Relaxed surfaces of Ba3Mg2Bi4 (C2/m)

Miller indices refer to the conventional cell with roughly a = 18.5 Å, b = 5.0 Å, c = 8.0 Å, beta = 112.1°. A slab's termination, or an adsorbate's site, needn't be the most stable one. Unless it was free, the lattice is the bulk crystal's, which may come from another functional.

A (20-1) slab (12 Ba, 16 Bi and 8 Mg atoms), relaxed in r2SCAN+rVV10:
36
Lattice="9.9165 0 0 -2.4485 9.5461 0 0 0 29.8279" pbc="T T F"
Ba 0.113 0.037 8.166
Bi 3.083 0.795 9.423
Bi 1.811 5.548 9.359
Bi 8.223 2.226 10.078
Ba 4.99 3.851 10.137
Bi 7.061 6.793 10.078
Ba 3.703 8.555 10.23
Mg 1.279 2.938 10.542
Mg 0.075 7.582 10.537
Mg 2.46 5.704 12.222
Mg 3.688 0.958 12.309
Bi 6.667 1.679 12.632
Bi 5.446 6.513 12.636
Ba 0.027 0.009 12.807
Ba -1.211 4.775 12.773
Bi 1.945 3.047 13.425
Bi 0.735 7.815 13.412
Ba 5.05 3.849 14.887
Ba 3.807 8.597 14.941
Bi 8.122 4.631 16.416
Bi 6.912 9.399 16.403
Ba 1.362 2.891 17.021
Ba 0.152 7.67 17.055
Bi 4.639 1.221 17.196
Bi 3.411 5.933 17.192
Mg 7.618 1.942 17.519
Mg 6.398 6.742 17.606
Mg -1.134 4.864 19.291
Mg -2.338 9.508 19.286
Ba 5.154 3.891 19.598
Bi 1.796 5.653 19.75
Ba 3.867 8.595 19.691
Bi 3.083 0.673 19.75
Bi 8.223 2.105 20.405
Bi 7.046 6.898 20.469
Ba 1.277 2.863 21.662

A (20-1) slab (6 Ba, 8 Bi and 4 Mg atoms), relaxed in r2SCAN+rVV10 with the first 6 atoms held:
18
Lattice="4.9275 0 0 2.4638 9.6056 0 0 0 28.3185" pbc="T T F"
Mg 4.928 3.857 12.269
Bi 4.928 6.889 12.661
Ba 4.928 0.035 12.823
Bi 2.464 2.657 13.405
Ba 2.464 5.836 14.914
Bi 2.464 9.015 16.423
Ba 4.928 0.301 8.005
Bi 4.928 3.336 9.345
Bi 4.928 8.621 9.926
Ba 2.464 5.862 10.233
Mg 2.464 2.056 10.512
Ba 2.464 1.975 17.124
Bi 4.928 4.751 17.21
Mg 4.928 7.828 17.577
Mg 4.928 0.179 19.364
Bi 4.928 3.198 19.752
Ba 2.464 5.992 19.818
Bi 4.928 8.604 20.387

A (001) slab (6 Ba, 8 Bi and 4 Mg atoms), relaxed in r2SCAN+rVV10:
18
Lattice="4.9275 0 0 2.4638 9.1243 0 0 0 29.4276" pbc="T T F"
Ba 2.464 8.385 8.229
Bi 2.464 1.678 8.711
Bi 4.928 6.282 9.676
Ba 4.928 2.997 10.809
Mg 4.928 8.986 10.998
Mg 2.464 6.326 11.302
Bi 2.464 8.97 12.606
Bi 2.464 4.029 13.269
Ba 4.928 6.764 14.128
Ba 4.928 2.178 15.299
Bi 2.464 4.912 16.158
Bi 4.928 9.096 16.821
Mg 2.464 2.615 18.126
Mg 2.464 9.08 18.43
Ba 4.928 5.945 18.618
Bi 4.928 2.66 19.752
Bi 2.464 7.264 20.716
Ba 2.464 0.557 21.199

A (10-1) slab (9 Ba, 12 Bi and 6 Mg atoms), relaxed in r2SCAN+rVV10 with the first 9 atoms held:
27
Lattice="4.9275 0 0 0 16.9598 0 0 0 26.9247" pbc="T T F"
Mg 2.464 13.532 11.873
Bi 0 8.187 11.976
Ba 2.464 5.615 12.967
Bi 0 12.909 13.403
Bi 0 2.987 13.522
Ba 0 16.428 13.462
Ba 2.464 10.281 13.957
Bi 0 7.71 14.948
Mg 2.464 2.364 15.052
Bi 2.464 16.865 8.035
Ba 0 14.414 8.981
Bi 2.464 4.773 9.31
Ba 2.464 8.381 9.449
Bi 2.464 11.774 9.51
Ba 0 2.025 9.786
Mg 0 5.721 10.249
Mg 0 11.161 11.032
Bi 2.464 16.428 10.971
Mg 0 4.735 15.892
Bi 2.464 16.429 15.954
Mg 0 10.175 16.676
Ba 0 13.872 17.139
Bi 2.464 4.123 17.414
Ba 2.464 7.516 17.475
Bi 2.464 11.124 17.615
Ba 0 1.483 17.944
Bi 2.464 15.992 18.889

A (401) slab (12 Ba, 16 Bi and 8 Mg atoms), relaxed in r2SCAN+rVV10:
36
Lattice="4.9275 0 0 2.4638 21.1107 0 0 0 27.3848" pbc="T T F"
Bi 4.928 5.529 8.142
Mg 2.464 19.339 8.065
Ba 2.464 12.997 8.71
Ba 2.464 7.896 8.825
Bi 2.464 16.556 8.755
Bi 4.928 20.678 8.869
Ba 2.464 3.139 9.284
Bi 4.928 10.499 9.557
Mg 4.928 17.839 9.724
Mg 4.928 5.673 11.038
Bi 4.928 12.976 11.296
Ba 2.464 20.296 11.64
Bi 4.928 2.812 12.005
Ba 2.464 15.402 12.108
Bi 2.464 6.877 12.227
Ba 2.464 10.412 12.514
Bi 4.928 17.765 12.887
Mg 2.464 4.079 13.033
Mg 4.928 12.837 14.352
Bi 4.928 20.262 14.497
Ba 4.928 6.504 14.871
Bi 4.928 10.039 15.158
Ba 4.928 1.513 15.277
Bi 2.464 14.104 15.38
Ba 2.464 17.731 15.745
Bi 2.464 3.939 16.088
Mg 2.464 11.243 16.346
Mg 4.928 20.188 17.661
Bi 2.464 6.417 17.828
Ba 4.928 13.777 18.101
Bi 4.928 17.349 18.516
Bi 4.928 0.36 18.63
Ba 4.928 9.02 18.559
Ba 4.928 3.919 18.675
Bi 2.464 11.387 19.243
Mg 2.464 18.688 19.32
